Relaxed surfaces of Sc2PdAu (Fm-3m)

Miller indices refer to the conventional cell with roughly a = 6.7 Å. A slab's termination, or an adsorbate's site, needn't be the most stable one. Unless it was free, the lattice is the bulk crystal's, which may come from another functional.

A (110) slab (4 Au, 4 Pd and 8 Sc atoms), relaxed in RPBE:
16
Lattice="4.8001 0 0 0 6.7884 0 0 0 22.1002" pbc="T T F"
Sc 2.4 1.696 7.442
Sc 2.4 5.092 7.442
Au 0 3.394 7.587
Pd 0 0 7.724
Pd 2.4 3.394 9.696
Au 2.4 0 9.758
Sc 0 1.701 9.874
Sc 0 5.087 9.874
Sc 2.4 1.693 12.226
Sc 2.4 5.095 12.226
Au 0 3.394 12.342
Pd 0 0 12.404
Pd 2.4 3.394 14.376
Au 2.4 0 14.513
Sc 0 1.698 14.659
Sc 0 5.09 14.659

A (110) slab with H added as an adsorbate (8 Au, 1 H, 8 Pd and 16 Sc atoms), relaxed in RPBE with the first 16 atoms held:
33
Lattice="4.8001 6.7884 0 -4.8001 6.7884 0 0 0 22.1002" pbc="T T F"
Sc -2.4 5.092 6.192
Sc 2.4 5.092 6.192
Sc -2.4 8.485 6.192
Sc 2.4 8.485 6.192
Au 0 3.394 6.337
Au 0 10.183 6.337
Pd 0 0 6.474
Pd 0 6.788 6.474
Pd -2.4 3.394 8.446
Pd 2.4 3.394 8.446
Au -2.4 6.788 8.508
Au 2.4 6.788 8.508
Sc 0 1.701 8.624
Sc 0 5.087 8.624
Sc 0 8.489 8.624
Sc 0 11.876 8.624
Sc -2.393 5.102 10.981
Sc 2.395 5.103 10.983
Sc -2.405 8.476 10.982
Sc 2.407 8.478 10.982
Au -0.002 10.184 11.022
Au 0.004 3.395 11.107
Pd -0.001 0.049 11.155
Pd 0 6.742 11.155
Pd -2.288 10.184 13.089
Pd 2.269 10.184 13.085
Au -2.399 6.789 13.265
Au 2.4 6.792 13.267
Sc -0.001 8.465 13.381
Sc -0.001 11.905 13.381
Sc 0 1.791 13.513
Sc -0.001 5.002 13.513
H -0.02 3.396 14.708

A (110) slab with H added as an adsorbate (8 Au, 1 H, 8 Pd and 16 Sc atoms), relaxed in RPBE with the first 16 atoms held:
33
Lattice="4.8001 6.7884 0 -4.8001 6.7884 0 0 0 22.1002" pbc="T T F"
Sc -2.4 5.092 6.192
Sc 2.4 5.092 6.192
Sc -2.4 8.485 6.192
Sc 2.4 8.485 6.192
Au 0 3.394 6.337
Au 0 10.183 6.337
Pd 0 0 6.474
Pd 0 6.788 6.474
Pd -2.4 3.394 8.446
Pd 2.4 3.394 8.446
Au -2.4 6.788 8.508
Au 2.4 6.788 8.508
Sc 0 1.701 8.624
Sc 0 5.087 8.624
Sc 0 8.489 8.624
Sc 0 11.876 8.624
Sc -2.4 5.046 10.989
Sc 2.4 5.134 10.952
Sc -2.4 8.443 10.952
Sc 2.4 8.53 10.989
Pd 0 0 11.186
Au 0.085 3.394 11.155
Pd 0 6.788 11.186
Au -0.085 10.183 11.155
Pd -2.4 3.394 13.165
Pd 2.4 3.394 13.23
Au -2.4 6.684 13.251
Au 2.4 6.893 13.251
Sc 0.083 1.692 13.453
Sc 0.083 5.096 13.453
Sc -0.083 8.481 13.453
Sc -0.083 11.885 13.453
H 2.4 3.394 14.896

A (110) slab with CO added as an adsorbate (8 Au, 1 C, 1 O, 8 Pd and 16 Sc atoms), relaxed in RPBE with the first 16 atoms held:
34
Lattice="4.8001 6.7884 0 -4.8001 6.7884 0 0 0 22.1002" pbc="T T F"
Sc -2.4 5.092 6.192
Sc 2.4 5.092 6.192
Sc -2.4 8.485 6.192
Sc 2.4 8.485 6.192
Au 0 3.394 6.337
Au 0 10.183 6.337
Pd 0 0 6.474
Pd 0 6.788 6.474
Pd -2.4 3.394 8.446
Pd 2.4 3.394 8.446
Au -2.4 6.788 8.508
Au 2.4 6.788 8.508
Sc 0 1.701 8.624
Sc 0 5.087 8.624
Sc 0 8.489 8.624
Sc 0 11.876 8.624
Au 0.009 3.418 11.017
Sc -2.387 5.099 10.975
Sc 2.384 5.088 11.004
Pd -4.761 6.761 11.039
Sc -2.398 8.496 10.977
Sc 2.41 8.494 10.959
Pd 0.027 6.84 11.073
Au -0.038 10.186 11.065
Pd 2.295 10.177 13.081
Au -2.39 6.768 13.222
Au 2.434 6.85 13.213
Pd -2.228 10.112 13.235
Sc 0.02 8.474 13.378
Sc 0.003 11.89 13.368
Sc 0.051 1.762 13.471
Sc -0.027 5.046 13.604
C 0.91 3.296 14.67
O 0.844 4.356 15.384

A (110) slab with CO added as an adsorbate (8 Au, 1 C, 1 O, 8 Pd and 16 Sc atoms), relaxed in RPBE with the first 16 atoms held:
34
Lattice="4.8001 6.7884 0 -4.8001 6.7884 0 0 0 22.1002" pbc="T T F"
Sc -2.4 5.092 6.192
Sc 2.4 5.092 6.192
Sc -2.4 8.485 6.192
Sc 2.4 8.485 6.192
Au 0 3.394 6.337
Au 0 10.183 6.337
Pd 0 0 6.474
Pd 0 6.788 6.474
Pd -2.4 3.394 8.446
Pd 2.4 3.394 8.446
Au -2.4 6.788 8.508
Au 2.4 6.788 8.508
Sc 0 1.701 8.624
Sc 0 5.087 8.624
Sc 0 8.489 8.624
Sc 0 11.876 8.624
Au 0 3.415 11.025
Sc -2.383 5.088 10.99
Sc 2.383 5.088 10.99
Pd 0 6.827 11.043
Sc -2.415 8.485 10.969
Sc 2.415 8.485 10.969
Au 0 10.192 11.05
Pd 0 13.54 11.047
Pd -2.268 10.14 13.104
Pd 2.268 10.14 13.104
Au -2.409 6.797 13.23
Au 2.409 6.797 13.23
Sc 0 8.466 13.358
Sc 0 11.889 13.37
Sc 0 1.77 13.514
Sc 0 5.036 13.609
C 0 3.27 15.011
O 0 4.346 15.637
